Relaxed surfaces of SmScRu2Si2 (Pmn21)

Miller indices refer to the conventional cell with roughly a = 4.2 Å, b = 6.8 Å, c = 7.2 Å. A slab's termination, or an adsorbate's site, needn't be the most stable one. Unless it was free, the lattice is the bulk crystal's, which may come from another functional.

A (011) slab (12 Ru, 6 Sc, 12 Si and 6 Sm atoms), relaxed in r2SCAN with the first 12 atoms held:
36
Lattice="4.3025 0 0 0 9.8255 0 0 0 28.5541" pbc="T T F"
Sm 0 5.22 12.643
Sm 2.151 0.485 12.82
Si 0 8.188 12.821
Ru 2.151 3.305 13.296
Ru 2.151 7.532 13.905
Si 0 2.236 13.956
Ru 0 9.664 14.737
Si 2.151 5.227 14.766
Ru 0 4.144 15.425
Sc 0 7.052 15.701
Si 2.151 9.008 15.808
Sc 2.151 2.35 15.911
Sm 0 0.178 7.737
Sm 2.151 5.347 7.73
Si 0 3.136 8
Ru 2.151 8.187 8.605
Ru 2.151 2.657 8.96
Si 0 7.121 9.007
Ru 0 4.797 9.726
Si 2.151 0.384 9.849
Ru 0 9.109 10.497
Sc 0 2.142 10.792
Si 2.151 4.089 10.864
Sc 2.151 7.243 10.992
Sm 0 0.318 17.623
Sm 2.151 5.363 17.68
Si 0 3.32 17.796
Ru 2.151 8.18 18.219
Si 0 7.093 18.79
Ru 2.151 2.585 18.969
Ru 0 4.768 19.776
Si 2.151 0.244 19.883
Ru 0 9.002 20.195
Sc 0 2.061 20.522
Si 2.151 4.279 20.637
Sc 2.151 7.115 20.639

A (012) slab (16 Ru, 8 Sc, 16 Si and 8 Sm atoms), relaxed in r2SCAN with the first 22 atoms held:
48
Lattice="4.3025 0 0 0 15.5512 0 0 0 29.5485" pbc="T T F"
Ru 2.151 5.055 12.071
Ru 0 7.341 12.186
Sc 2.151 10.095 12.507
Ru 2.151 0.852 12.828
Sm 2.151 13.578 13.266
Si 2.151 7.057 13.409
Si 2.151 3.14 13.615
Si 0 0.047 13.791
Sc 0 5.167 13.926
Si 0 11.564 13.938
Ru 0 2.321 14.583
Sm 0 8.692 14.707
Ru 2.151 11.284 15.175
Ru 0 13.57 15.29
Sc 2.151 0.773 15.611
Ru 2.151 7.081 15.932
Sm 2.151 4.256 16.37
Si 2.151 13.286 16.513
Si 2.151 9.369 16.719
Si 0 6.276 16.895
Si 0 2.242 17.042
Sc 0 11.396 17.03
Si 0 14.236 7.956
Sm 0 11.366 8.511
Ru 2.151 14.167 8.973
Ru 0 0.634 9.131
Ru 2.151 10.086 9.95
Sm 2.151 7.168 9.994
Si 2.151 0.617 10.322
Si 2.151 12.373 10.496
Si 0 9.22 10.686
Sc 0 14.42 10.883
Si 0 5.292 11.005
Sm 0 2.444 11.479
Ru 0 11.56 11.46
Ru 0 8.594 17.638
Sm 0 14.918 17.786
Ru 2.151 1.973 18.36
Ru 0 4.261 18.487
Sc 2.151 6.804 18.593
Ru 2.151 13.134 19.036
Si 2.151 4.096 19.459
Sm 2.151 10.208 19.551
Si 0 12.343 19.801
Si 2.151 0.066 19.893
Sc 0 1.932 20.015
Ru 0 14.628 20.522
Sc 2.151 13.579 21.615
